Relaxed structures from a DFT study of the step SiMe3(NMe2) → SiMe3* + NMe2* on bare α-Al2O3(0001)

They can include metastable forms, forms that only their symmetry keeps from distorting, and reference structures, such as a clean host or a free molecule. Many lattices were held, and may come from another functional. Learned potentials proposed many of the starting structures, and made any amorphous part.

A slab (56 Al, 5 C, 15 H, 1 N, 84 O and 1 Si atoms), relaxed in r2SCAN+rVV10 with the first 35 atoms held:
162
Lattice="12.5758 0 0 -6.2879 10.891 0 0 0 21" pbc="T T F"
Al 0.001 0 4.75
Al 8.085 1.556 4.75
Al 3.594 3.112 4.75
Al -0.897 4.668 4.75
Al 7.187 6.224 4.75
Al 2.696 7.78 4.75
Al -1.796 9.335 4.75
O 11.002 0.59 4.887
O 1.299 1.069 4.887
O 3.871 1.453 4.887
O 6.511 2.146 4.887
O 9.383 2.625 4.887
O -0.621 3.009 4.887
O 2.019 3.702 4.887
O 4.892 4.181 4.887
O 7.464 4.565 4.887
O -2.472 5.258 4.887
O 0.401 5.737 4.887
O 2.972 6.121 4.887
O 5.612 6.814 4.887
O -4.091 7.293 4.887
O -1.519 7.677 4.887
O 1.121 8.369 4.887
O 3.994 8.848 4.887
O 6.565 9.233 4.887
O -3.37 9.925 4.887
O -0.498 10.404 4.887
O 2.074 10.788 4.887
Al 5.39 1.038 5.752
Al 0.899 2.594 5.752
Al 8.984 4.149 5.752
Al 4.492 5.705 5.752
Al 0.001 7.261 5.752
Al -4.49 8.817 5.752
Al 3.594 10.373 5.752
Al 2.702 0.519 6.029
Al 10.781 2.083 6.031
Al 6.289 3.635 6.037
Al 1.795 5.186 6.033
Al -2.696 6.74 6.035
Al 5.393 8.29 6.03
Al 0.891 9.853 6.031
O 4.288 0.063 7.031
O 9.583 0.929 7.035
O -0.23 1.597 7.048
O 2.295 2.112 7.033
O 5.109 2.484 7.034
O 7.872 3.178 7.032
O 10.38 3.66 7.031
O 0.606 4.036 7.027
O 3.375 4.733 7.032
O 5.88 5.237 7.02
O 8.695 5.602 7.021
O -1.109 6.288 7.021
O 1.397 6.779 7.024
O 4.193 7.177 7.043
O 6.967 7.847 7.02
O -3.087 8.343 7.026
O -0.285 8.713 7.026
O 2.481 9.4 7.038
O 4.997 9.913 7.037
O -4.762 10.267 7.017
O 6.815 0.552 7.054
Al 8.084 1.593 7.936
Al 3.596 3.113 7.93
Al -0.906 4.671 7.925
Al 7.184 6.223 7.922
Al 2.664 7.765 7.94
Al -1.791 9.331 7.928
Al -6.238 10.868 7.918
Al 3.591 10.377 8.228
Al 5.394 1.031 8.345
Al 0.895 2.595 8.334
Al 4.492 5.706 8.342
Al -0.015 7.249 8.339
Al -4.48 8.806 8.333
Al 8.979 4.161 8.381
O 1.078 0.962 9.222
O 3.875 1.656 9.226
O 6.707 2.017 9.226
O 9.199 2.483 9.238
O -0.617 3.213 9.211
O 2.188 3.586 9.223
O 4.704 4.081 9.227
O 7.437 4.778 9.18
O -2.274 5.155 9.184
O 0.213 5.633 9.224
O 2.974 6.344 9.228
O 5.78 6.712 9.219
O 8.293 7.201 9.2
O -1.518 7.884 9.224
O 1.283 8.242 9.213
O 6.576 9.453 9.195
O -3.195 9.82 9.221
O -0.673 10.299 9.23
O 11.035 0.454 9.347
O 3.806 8.834 9.272
O 8.479 0.068 9.358
Al 2.691 0.512 10.228
Al 10.79 2.161 10.216
Al 6.323 3.645 10.247
Al 1.769 5.172 10.229
Al -2.716 6.716 10.222
Al 5.419 8.274 10.251
Al 0.874 9.824 10.272
Al 3.594 3.111 10.502
Al -0.954 4.667 10.517
Al 7.208 6.197 10.498
Al 2.665 7.745 10.544
Al -1.809 9.326 10.505
Al 6.29 10.874 10.53
Al 8.061 1.611 10.555
Al 3.586 10.307 10.778
O -0.419 1.533 11.34
O 10.476 3.563 11.336
O 8.72 5.773 11.276
O 2.288 9.294 11.321
O 5.147 9.766 11.305
O 6.943 0.455 11.356
O 2.456 2.001 11.362
O 5.115 2.697 11.373
O 7.727 3.134 11.36
O 0.586 4.241 11.369
O 3.178 4.63 11.369
O 6.062 5.117 11.368
O -1.315 6.189 11.376
O 1.546 6.646 11.39
O 4.209 7.341 11.358
O 6.798 7.73 11.368
O -2.921 8.222 11.368
O -0.299 8.908 11.394
O -4.767 10.462 11.38
O -2.203 10.857 11.372
Al 4.487 5.689 11.536
Al 5.374 1.039 11.558
O 9.566 1.02 11.592
Al 0.884 2.592 11.552
Al -0.023 7.249 11.556
Al -4.49 8.8 11.558
Al 8.968 4.214 12.019
Si 9.635 0.909 13.356
H 7.443 2.125 13.526
H -1.372 2.854 13.496
H 2.914 9.351 13.649
H 4.654 9.669 13.631
N 8.946 4.368 13.83
H 6.858 4.149 13.948
C 3.687 10.063 13.94
H 7.344 0.413 14.031
H -0.629 1.318 14.037
C 7.955 1.321 14.05
C 11.037 1.928 14.04
H -1.612 4.944 13.968
C 7.68 4.655 14.466
C -2.571 5.115 14.468
H 7.441 5.738 14.47
H -2.752 6.209 14.452
H 3.68 10.151 15.035
H 8.084 1.635 15.091
H 10.797 2.185 15.077
H 7.666 4.326 15.519
H -2.449 4.829 15.527

A slab (56 Al, 5 C, 15 H, 1 N, 84 O and 1 Si atoms), relaxed in rev-vdW-DF2 with the first 35 atoms held:
162
Lattice="12.5758 0 0 -6.2879 10.891 0 0 0 21" pbc="T T F"
Al 0.001 0 4.75
Al 8.085 1.556 4.75
Al 3.594 3.112 4.75
Al -0.897 4.668 4.75
Al 7.187 6.224 4.75
Al 2.696 7.78 4.75
Al -1.796 9.335 4.75
O 11.002 0.59 4.887
O 1.299 1.069 4.887
O 3.871 1.453 4.887
O 6.511 2.146 4.887
O 9.383 2.625 4.887
O -0.621 3.009 4.887
O 2.019 3.702 4.887
O 4.892 4.181 4.887
O 7.464 4.565 4.887
O -2.472 5.258 4.887
O 0.401 5.737 4.887
O 2.972 6.121 4.887
O 5.612 6.814 4.887
O -4.091 7.293 4.887
O -1.519 7.677 4.887
O 1.121 8.369 4.887
O 3.994 8.848 4.887
O 6.565 9.233 4.887
O -3.37 9.925 4.887
O -0.498 10.404 4.887
O 2.074 10.788 4.887
Al 5.39 1.038 5.752
Al 0.899 2.594 5.752
Al 8.984 4.149 5.752
Al 4.492 5.705 5.752
Al 0.001 7.261 5.752
Al -4.49 8.817 5.752
Al 3.594 10.373 5.752
Al 2.702 0.519 6.052
Al 10.781 2.082 6.053
Al 6.289 3.635 6.059
Al 1.795 5.185 6.056
Al -2.696 6.741 6.057
Al 5.393 8.29 6.052
Al 0.891 9.853 6.053
O 0.607 4.037 7.048
O 5.881 5.235 7.041
O 8.697 5.603 7.042
O -1.111 6.289 7.043
O 1.397 6.777 7.045
O 6.965 7.848 7.041
O -3.086 8.341 7.047
O -0.283 8.715 7.047
O -4.76 10.269 7.039
O 4.286 0.064 7.052
O 6.816 0.55 7.077
O 9.585 0.931 7.056
O -0.233 1.598 7.071
O 2.296 2.109 7.055
O 5.11 2.486 7.055
O 7.87 3.178 7.053
O 10.38 3.658 7.053
O 3.373 4.734 7.054
O 4.195 7.178 7.065
O 2.479 9.4 7.058
O 4.998 9.91 7.056
Al 7.185 6.223 7.949
Al -6.24 10.869 7.948
Al 8.084 1.592 7.966
Al 3.596 3.113 7.958
Al -0.906 4.671 7.954
Al 2.665 7.765 7.969
Al -1.791 9.332 7.956
Al 3.592 10.377 8.259
Al 5.394 1.031 8.381
Al 0.895 2.596 8.37
Al 8.98 4.161 8.413
Al 4.492 5.705 8.379
Al -0.015 7.249 8.375
Al -4.48 8.806 8.369
O 7.435 4.775 9.221
O -2.275 5.157 9.226
O 8.297 7.2 9.24
O 6.574 9.452 9.237
O 1.082 0.962 9.266
O 3.873 1.654 9.269
O 6.707 2.02 9.269
O 9.201 2.486 9.282
O -0.62 3.212 9.255
O 2.188 3.589 9.266
O 4.709 4.079 9.27
O 0.215 5.632 9.268
O 2.972 6.341 9.271
O 5.781 6.715 9.261
O -1.521 7.883 9.267
O 1.284 8.247 9.254
O 3.81 8.831 9.312
O -3.195 9.823 9.263
O -0.67 10.298 9.272
O 8.477 0.068 9.402
O 11.038 0.458 9.39
Al 2.692 0.512 10.277
Al 10.788 2.161 10.274
Al 6.324 3.644 10.297
Al 1.769 5.172 10.278
Al -2.717 6.718 10.27
Al 5.421 8.275 10.299
Al 0.873 9.825 10.32
Al 7.208 6.197 10.548
Al 8.062 1.615 10.612
Al 3.596 3.111 10.555
Al -0.955 4.667 10.572
Al 2.664 7.745 10.596
Al -1.809 9.325 10.558
Al 6.294 10.874 10.583
Al 3.587 10.31 10.836
O 8.721 5.777 11.339
O 6.949 0.453 11.427
O -0.423 1.529 11.413
O 2.463 1.997 11.433
O 5.116 2.703 11.445
O 7.725 3.135 11.433
O 10.477 3.562 11.41
O 0.587 4.248 11.441
O 3.173 4.627 11.441
O 6.067 5.114 11.438
O -1.32 6.187 11.448
O 4.21 7.348 11.428
O 6.793 7.727 11.44
O -2.915 8.218 11.44
O 2.285 9.294 11.388
O 5.151 9.764 11.374
O -2.208 10.853 11.443
O 1.551 6.644 11.462
O -0.298 8.916 11.466
O -4.766 10.467 11.453
Al 5.374 1.039 11.648
Al 0.885 2.593 11.639
Al 4.487 5.69 11.629
Al -0.023 7.251 11.649
O 9.569 1.024 11.662
Al -4.489 8.799 11.656
Al 8.967 4.221 12.107
Si 9.637 0.898 13.446
H 7.436 2.129 13.628
H -1.369 2.86 13.596
H 2.906 9.326 13.718
H 4.662 9.642 13.695
N 8.937 4.397 13.928
H 6.839 4.169 14.043
C 3.689 10.036 14.018
H 7.329 0.397 14.116
H -0.611 1.309 14.126
C 7.947 1.31 14.147
C 11.046 1.921 14.139
H -1.607 4.964 14.073
C 7.666 4.68 14.564
C -2.575 5.137 14.574
H 7.424 5.773 14.569
H -2.754 6.242 14.564
H 3.688 10.114 15.123
H 8.079 1.611 15.2
H 10.807 2.169 15.187
H 7.654 4.35 15.627
H -2.458 4.844 15.641

A slab (56 Al, 5 C, 15 H, 1 N, 84 O and 1 Si atoms), relaxed in PBEsol with the first 35 atoms held:
162
Lattice="12.5758 0 0 -6.2879 10.891 0 0 0 21" pbc="T T F"
Al 0.001 0 4.75
Al 8.085 1.556 4.75
Al 3.594 3.112 4.75
Al -0.897 4.668 4.75
Al 7.187 6.224 4.75
Al 2.696 7.78 4.75
Al -1.796 9.335 4.75
O 11.002 0.59 4.887
O 1.299 1.069 4.887
O 3.871 1.453 4.887
O 6.511 2.146 4.887
O 9.383 2.625 4.887
O -0.621 3.009 4.887
O 2.019 3.702 4.887
O 4.892 4.181 4.887
O 7.464 4.565 4.887
O -2.472 5.258 4.887
O 0.401 5.737 4.887
O 2.972 6.121 4.887
O 5.612 6.814 4.887
O -4.091 7.293 4.887
O -1.519 7.677 4.887
O 1.121 8.369 4.887
O 3.994 8.848 4.887
O 6.565 9.233 4.887
O -3.37 9.925 4.887
O -0.498 10.404 4.887
O 2.074 10.788 4.887
Al 5.39 1.038 5.752
Al 0.899 2.594 5.752
Al 8.984 4.149 5.752
Al 4.492 5.705 5.752
Al 0.001 7.261 5.752
Al -4.49 8.817 5.752
Al 3.594 10.373 5.752
Al 2.702 0.519 6.043
Al 10.78 2.083 6.045
Al 1.795 5.186 6.047
Al -2.696 6.74 6.049
Al 5.393 8.29 6.044
Al 0.892 9.854 6.045
Al 6.289 3.635 6.051
O 4.286 0.065 7.042
O 9.586 0.93 7.046
O 2.295 2.11 7.044
O 5.11 2.486 7.046
O 7.87 3.179 7.044
O 10.38 3.658 7.044
O 0.607 4.037 7.04
O 3.373 4.734 7.044
O 5.879 5.235 7.03
O 8.697 5.603 7.033
O -1.11 6.29 7.032
O 1.397 6.778 7.036
O 6.966 7.848 7.032
O -3.087 8.341 7.038
O -0.283 8.715 7.038
O 2.479 9.401 7.049
O 4.997 9.91 7.047
O -4.761 10.268 7.03
O 6.815 0.551 7.068
O -0.232 1.6 7.061
O 4.195 7.177 7.054
Al 3.595 3.113 7.944
Al -0.907 4.672 7.942
Al 7.185 6.221 7.936
Al -1.791 9.332 7.943
Al -6.242 10.87 7.934
Al 8.086 1.592 7.955
Al 2.668 7.766 7.955
Al 3.591 10.377 8.249
Al -4.481 8.806 8.349
Al 5.395 1.034 8.361
Al 0.892 2.596 8.352
Al 8.98 4.16 8.402
Al 4.492 5.706 8.358
Al -0.013 7.25 8.354
O 1.08 0.965 9.246
O 3.876 1.655 9.25
O -0.619 3.212 9.242
O 2.185 3.586 9.247
O 7.435 4.778 9.2
O -2.273 5.157 9.205
O 0.213 5.637 9.249
O 5.778 6.711 9.243
O 8.295 7.203 9.224
O -1.515 7.883 9.249
O 1.283 8.245 9.237
O 6.576 9.452 9.219
O -3.196 9.82 9.244
O 6.705 2.02 9.253
O 9.199 2.485 9.263
O 4.705 4.084 9.252
O 2.976 6.341 9.251
O 3.807 8.829 9.29
O -0.672 10.304 9.254
O 8.478 0.071 9.382
O 11.04 0.456 9.37
Al 2.691 0.512 10.257
Al 10.782 2.159 10.261
Al 6.326 3.646 10.279
Al 1.768 5.173 10.258
Al -2.716 6.715 10.253
Al 5.418 8.275 10.278
Al 0.876 9.829 10.3
Al 3.595 3.111 10.532
Al 7.209 6.195 10.528
Al -1.807 9.326 10.536
Al 8.065 1.617 10.593
Al -0.958 4.666 10.551
Al 2.667 7.749 10.572
Al 6.29 10.875 10.559
Al 3.587 10.312 10.823
O 8.722 5.775 11.313
O 5.152 9.762 11.349
O 6.954 0.452 11.4
O -0.427 1.529 11.386
O 2.466 1.995 11.402
O 5.117 2.709 11.412
O 7.725 3.139 11.407
O 10.475 3.564 11.386
O 0.586 4.254 11.41
O 3.167 4.625 11.409
O 6.07 5.112 11.411
O -1.324 6.186 11.419
O 1.557 6.643 11.429
O 4.211 7.353 11.398
O 6.789 7.725 11.408
O -2.91 8.215 11.408
O -0.295 8.922 11.433
O 2.285 9.295 11.364
O -4.766 10.472 11.418
O -2.212 10.852 11.412
Al 4.485 5.689 11.527
Al -0.021 7.252 11.544
Al 5.374 1.04 11.556
O 9.573 1.033 11.628
Al 0.886 2.595 11.551
Al -4.489 8.799 11.553
Al 8.967 4.223 12.087
Si 9.638 0.919 13.416
H -1.377 2.874 13.535
H 7.449 2.152 13.566
H 4.653 9.662 13.632
H 2.894 9.357 13.668
N 8.938 4.384 13.901
H 6.845 4.151 14.022
C 3.685 10.06 13.968
H 7.333 0.423 14.076
H -0.614 1.333 14.092
C 7.954 1.335 14.1
C 11.042 1.942 14.094
H -1.607 4.943 14.055
C 7.685 4.608 14.575
C -2.568 5.063 14.586
H 7.448 5.696 14.688
H -2.751 6.162 14.684
H 8.082 1.651 15.149
H 10.798 2.208 15.137
H 3.694 10.13 15.074
H 7.682 4.181 15.605
H -2.426 4.676 15.622
